Relaxed crystal structures

BaAuF (P4/nmm), relaxed in HSE06:
{"group": "P4/nmm", "origin": 2, "cell": {"a": 4.274, "c": 8.203}, "sites": [["Ba", "2c", 0.25, 0.25, 0.1885], ["Au", "2c", 0.25, 0.25, 0.5935], ["F", "2a", 0.75, 0.25, 0]]}

NaBaPtF (P4/nmm), relaxed in HSE06:
{"group": "P4/nmm", "origin": 2, "cell": {"a": 4.34, "c": 10.063}, "sites": [["Ba", "2c", 0.25, 0.25, 0.1512], ["Pt", "2c", 0.25, 0.25, 0.6921], ["Na", "2b", 0.75, 0.25, 0.5], ["F", "2a", 0.75, 0.25, 0]]}

BaInSiF (P4/nmm), relaxed in HSE06:
{"group": "P4/nmm", "origin": 2, "cell": {"a": 4.417, "c": 9.809}, "sites": [["Ba", "2c", 0.25, 0.25, 0.1505], ["Si", "2c", 0.25, 0.25, 0.6724], ["In", "2b", 0.75, 0.25, 0.5], ["F", "2a", 0.75, 0.25, 0]]}
